Relaxed structures from a DFT study of an SnS-type monolayer of GeS

They can include metastable forms, forms that only their symmetry keeps from distorting, and reference structures, such as a clean host or a free molecule. Many lattices were held, and may come from another functional.

A free-standing sheet (2 Ge and 2 S atoms), relaxed in r2SCAN+rVV10 with the lattice free:
4
Lattice="3.8654 0 0 0 3.8654 0 0 0 17" pbc="T T F"
Ge 2.108 1.933 7.299
S 0.176 0 7.362
S 2.108 1.933 9.638
Ge 0.176 0 9.701

A free-standing sheet (2 Ge and 2 S atoms), relaxed in r2SCAN+rVV10 with the lattice free:
4
Lattice="3.912 0.0269 0 0.0269 3.912 0 0 0 17" pbc="T T F"
Ge 2.268 2.092 7.259
S 0.083 3.792 7.404
S 2.026 1.849 9.596
Ge 0.299 0.122 9.741

A free-standing sheet (2 Ge and 2 S atoms), relaxed in r2SCAN:
4
Lattice="4.6901 0 0 0 3.5353 0 0 0 17" pbc="T T F"
S 0.213 0 7.357
Ge 2.558 1.768 7.38
Ge 0.213 0 9.62
S 2.558 1.768 9.643

A free-standing sheet (2 Ge and 2 S atoms), relaxed in r2SCAN:
4
Lattice="4.6901 0 0 0 3.5353 0 0 0 17" pbc="T T F"
Ge 2.928 1.768 7.175
S 4.533 0 7.488
S 2.189 1.768 9.471
Ge 0.583 3.535 9.783

A free-standing sheet (2 Ge and 2 S atoms), relaxed in r2SCAN:
4
Lattice="4.6901 0 0 0 3.5353 0 0 0 17" pbc="T T F"
Ge 1.922 1.768 7.134
S 0.294 0 7.507
S 2.477 1.768 9.493
Ge 0.849 0 9.866

A free-standing sheet (2 Ge and 2 S atoms), relaxed in r2SCAN with the lattice free:
4
Lattice="3.8817 0 0 0 3.8817 0 0 0 17" pbc="T T F"
Ge 2.117 1.941 7.301
S 0.176 0 7.362
S 2.117 1.941 9.638
Ge 0.176 0 9.699

A free-standing sheet (2 Ge and 2 S atoms), relaxed in r2SCAN with the lattice free:
4
Lattice="3.9344 0.0294 0 0.0294 3.9344 0 0 0 17" pbc="T T F"
Ge 2.288 2.111 7.26
S 0.081 3.808 7.406
S 2.033 1.856 9.594
Ge 0.306 0.129 9.74

A free-standing sheet (2 Ge and 2 S atoms), relaxed in r2SCAN:
4
Lattice="4.6901 0 0 0 3.5353 0 0 0 17" pbc="T T F"
Ge 2.558 1.96 7.361
S 0.213 3.343 7.396
Ge 0.213 0.192 9.639
S 2.558 1.575 9.604

A free-standing sheet (2 Ge and 2 S atoms), relaxed in r2SCAN while held at one point of the path of reversal:
4
Lattice="4.6901 0 0 0 3.5353 0 0 0 17" pbc="T T F"
Ge 1.917 1.768 7.109
S 0.292 0 7.49
S 2.479 1.768 9.468
Ge 0.854 3.535 9.849

A free-standing sheet (2 Ge and 2 S atoms), relaxed in PBEsol with the lattice free:
4
Lattice="3.8288 0 0 0 3.8288 0 0 0 17" pbc="T T F"
S 0.174 0 7.314
Ge 2.088 1.914 7.333
Ge 0.174 0 9.667
S 2.088 1.914 9.686

A free-standing sheet (2 Ge and 2 S atoms), relaxed in PBEsol with the lattice free:
4
Lattice="3.8509 0.0136 0 0.0136 3.8509 0 0 0 17" pbc="T T F"
Ge 2.189 2.014 7.315
S 0.107 3.77 7.33
Ge 0.256 0.082 9.685
S 2.026 1.852 9.67

A free-standing sheet (2 Ge and 2 S atoms), relaxed in LDA with the lattice free:
4
Lattice="3.7953 0 0 0 3.7953 0 0 0 17" pbc="T T F"
S 0.173 0 7.322
Ge 2.07 1.898 7.334
Ge 0.173 0 9.666
S 2.07 1.898 9.678

A free-standing sheet (2 Ge and 2 S atoms), relaxed in LDA with the lattice free:
4
Lattice="3.8145 0.012 0 0.012 3.8145 0 0 0 17" pbc="T T F"
Ge 2.164 1.991 7.318
S 0.108 3.738 7.336
Ge 0.251 0.078 9.682
S 2.009 1.836 9.664
